Relaxed surfaces of SiBaSr (F-43m)

Miller indices refer to the conventional cell with roughly a = 7.8 Å. A slab's termination, or an adsorbate's site, needn't be the most stable one. Unless it was free, the lattice is the bulk crystal's, which may come from another functional.

A (111) slab (3 Ba, 3 Si and 3 Sr atoms), relaxed in r2SCAN+rVV10 with the first 3 atoms held:
9
Lattice="5.516 0 0 -2.758 4.777 0 0 0 27.0596" pbc="T T F"
Ba 0 3.185 12.404
Si 2.758 1.592 13.53
Sr 0 0 14.656
Ba 0 0 7.753
Si 0 3.185 9.006
Sr 2.758 1.592 10.15
Ba 2.758 1.592 16.891
Si 0 0 18.043
Sr 0 3.185 19.117

A (110) slab (12 Ba, 12 Si and 12 Sr atoms), relaxed in r2SCAN+rVV10:
36
Lattice="5.516 0 0 0 15.6017 0 0 0 32.3481" pbc="T T F"
Ba 0 0.064 7.881
Sr 0 11.823 8.139
Si 2.758 13.697 8.181
Ba 2.758 3.787 10.453
Si 0 1.879 10.717
Sr 2.758 8.063 10.692
Si 0 9.799 10.743
Ba 2.758 11.774 10.82
Sr 2.758 15.55 10.774
Si 2.758 5.788 13.222
Sr 0 3.828 13.331
Ba 0 7.722 13.376
Sr 0 11.651 13.486
Si 2.758 13.638 13.542
Ba 0 15.546 13.473
Sr 2.758 0.026 16.174
Si 0 2.003 16.174
Ba 2.758 3.926 16.174
Sr 2.758 7.781 16.174
Si 0 9.635 16.174
Ba 2.758 11.642 16.174
Si 2.758 13.638 18.806
Sr 0 11.651 18.862
Ba 0 15.546 18.875
Sr 0 3.828 19.017
Ba 0 7.722 18.972
Si 2.758 5.788 19.126
Ba 2.758 11.774 21.528
Si 0 1.879 21.631
Si 0 9.799 21.605
Sr 2.758 15.55 21.574
Sr 2.758 8.063 21.656
Ba 2.758 3.787 21.895
Sr 0 11.823 24.209
Si 2.758 13.697 24.167
Ba 0 0.064 24.467

A (331) slab (9 Ba, 9 Si and 9 Sr atoms), relaxed in r2SCAN+rVV10 with the first 11 atoms held:
27
Lattice="5.516 0 0 2.758 12.0219 0 0 0 31.0119" pbc="T T F"
Sr 5.516 5.062 12.374
Ba 5.516 1.265 13.269
Si 5.516 11.389 13.716
Sr 2.758 9.491 14.164
Ba 2.758 5.695 15.059
Si 5.516 3.796 15.506
Sr 2.758 1.898 15.953
Ba 5.516 10.124 16.848
Si 2.758 8.226 17.296
Sr 5.516 6.327 17.743
Ba 5.516 2.531 18.638
Ba 5.516 0.364 7.771
Si 5.516 10.444 8.521
Sr 2.758 8.786 8.897
Ba 2.758 4.432 9.539
Si 5.516 2.611 10.205
Sr 2.758 0.691 10.671
Ba 5.516 8.863 11.495
Si 2.758 6.941 11.802
Si 2.758 0.642 19.25
Sr 2.758 10.751 19.619
Ba 2.758 6.944 20.316
Si 5.516 5.034 20.809
Sr 2.758 3.328 21.238
Ba 5.516 11.208 22.415
Si 2.758 9.319 22.515
Sr 5.516 7.445 22.966

A (211) slab (20 Ba, 20 Si and 20 Sr atoms), relaxed in r2SCAN+rVV10 with the first 30 atoms held:
60
Lattice="11.0321 0 0 5.516 13.5115 0 0 0 31.7234" pbc="T T F"
Ba 2.758 0 12.677
Ba 8.274 0 12.677
Sr 2.758 6.756 12.677
Sr 8.274 6.756 12.677
Si 8.274 10.134 12.677
Si 13.79 10.134 12.677
Si 5.516 1.126 14.269
Si 11.032 1.126 14.269
Ba 5.516 4.504 14.269
Ba 11.032 4.504 14.269
Sr 5.516 11.26 14.269
Sr 11.032 11.26 14.269
Sr 2.758 2.252 15.862
Sr 8.274 2.252 15.862
Si 2.758 5.63 15.862
Si 8.274 5.63 15.862
Ba 8.274 9.008 15.862
Ba 13.79 9.008 15.862
Ba 0 0 17.454
Ba 5.516 0 17.454
Sr 5.516 6.756 17.454
Sr 11.032 6.756 17.454
Si 5.516 10.134 17.454
Si 11.032 10.134 17.454
Si 2.758 1.126 19.046
Si 8.274 1.126 19.046
Ba 2.758 4.504 19.046
Ba 8.274 4.504 19.046
Sr 8.274 11.26 19.046
Sr 13.79 11.26 19.046
Ba 11.032 0.359 7.72
Sr 5.516 7.606 7.994
Si 5.516 10.576 8.268
Ba 2.605 4.524 9.337
Ba 8.427 4.524 9.337
Sr 8.12 11.587 9.507
Sr 13.944 11.587 9.507
Si 2.575 1.266 9.635
Si 8.458 1.266 9.635
Sr 5.516 2.077 10.669
Si 5.516 5.699 10.757
Ba 11.032 8.904 11.052
Sr 11.032 2.236 11.208
Si 11.032 5.648 11.181
Ba 5.516 9.093 11.218
Sr 11.032 2.421 20.412
Sr 5.516 2.091 20.545
Si 11.032 5.624 20.547
Ba 11.032 9.008 20.452
Ba 5.516 9.141 20.915
Si 5.516 5.523 20.993
Si 8.436 10.072 22.041
Si 13.628 10.072 22.041
Sr 8.428 6.863 22.154
Sr 13.636 6.863 22.154
Ba 8.147 13.341 22.36
Ba 13.917 13.341 22.36
Si 5.516 0.727 23.369
Sr 11.032 11.06 23.625
Ba 5.516 3.776 23.89
